Relaxed surfaces of CsY6Au14 (P4/mmm)

Miller indices refer to the conventional cell with roughly a = 5.3 Å, c = 17.5 Å. A slab's termination, or an adsorbate's site, needn't be the most stable one. Unless it was free, the lattice is the bulk crystal's, which may come from another functional.

A (001) slab with Cs beyond the crystal's formula (Au14Cs2Y6), relaxed in r2SCAN:
22
Lattice="5.2006 0 0 0 5.2006 0 0 0 34.2232" pbc="T T F"
Cs 0 0 8.24
Au 2.6 2.6 9.654
Au 2.6 0 10.971
Au 0 2.6 10.971
Y 2.6 2.6 12.521
Y 0 0 12.57
Au 2.6 0 14.071
Au 0 2.6 14.071
Au 0 0 15.601
Au 2.6 2.6 15.592
Y 2.6 0 17.112
Y 0 2.6 17.112
Au 0 0 18.622
Au 2.6 2.6 18.631
Au 2.6 0 20.153
Au 0 2.6 20.153
Y 0 0 21.653
Y 2.6 2.6 21.702
Au 2.6 0 23.252
Au 0 2.6 23.252
Au 2.6 2.6 24.569
Cs 0 0 25.983

A (001) slab with Au2Cs2 beyond the crystal's formula (Au30Cs4Y12), relaxed in r2SCAN:
46
Lattice="7.3548 0 0 0 7.3548 0 0 0 37.019" pbc="T T F"
Au 3.677 0 8.404
Cs 0 0 9.41
Cs 3.677 3.677 9.41
Au 3.677 0 11.101
Au 0 3.677 11.127
Au 1.848 1.829 12.39
Au 5.506 1.829 12.39
Au 1.848 5.526 12.39
Au 5.506 5.526 12.39
Y 0 3.677 13.932
Y 0 0 13.951
Y 3.677 0 13.964
Y 3.677 3.677 13.951
Au 1.837 1.841 15.471
Au 5.518 1.841 15.471
Au 1.837 5.514 15.471
Au 5.518 5.514 15.471
Au 0 0 16.994
Au 3.677 0 17.008
Au 0 3.677 16.994
Au 3.677 3.677 16.994
Y 1.834 1.843 18.509
Y 5.52 1.843 18.509
Y 1.834 5.512 18.509
Y 5.52 5.512 18.509
Au 0 0 20.025
Au 3.677 0 20.011
Au 0 3.677 20.025
Au 3.677 3.677 20.025
Au 1.837 1.841 21.548
Au 5.518 1.841 21.548
Au 1.837 5.514 21.548
Au 5.518 5.514 21.548
Y 0 0 23.068
Y 3.677 0 23.055
Y 0 3.677 23.087
Y 3.677 3.677 23.068
Au 1.848 1.829 24.629
Au 5.506 1.829 24.629
Au 1.848 5.526 24.629
Au 5.506 5.526 24.629
Au 3.677 0 25.918
Au 0 3.677 25.892
Cs 0 0 27.609
Cs 3.677 3.677 27.609
Au 3.677 0 28.615

A (001) slab with Au4Cs3 beyond the crystal's formula (Au18Cs4Y6), relaxed in r2SCAN:
28
Lattice="5.2006 0 0 0 5.2006 0 0 0 39.8087" pbc="T T F"
Cs 0 2.6 7.349
Au 2.6 0 8.527
Au 2.6 2.6 9.645
Cs 0 0 10.94
Au 2.6 2.6 12.399
Au 2.6 0 13.775
Au 0 2.6 13.793
Y 2.6 2.6 15.324
Y 0 0 15.353
Au 2.6 0 16.86
Au 0 2.6 16.867
Au 0 0 18.39
Au 2.6 2.6 18.387
Y 2.6 0 19.904
Y 0 2.6 19.904
Au 0 0 21.419
Au 2.6 2.6 21.421
Au 2.6 0 22.949
Au 0 2.6 22.942
Y 0 0 24.455
Y 2.6 2.6 24.485
Au 2.6 0 26.034
Au 0 2.6 26.016
Au 2.6 2.6 27.41
Cs 0 0 28.869
Au 2.6 2.6 30.163
Au 2.6 0 31.282
Cs 0 2.6 32.46
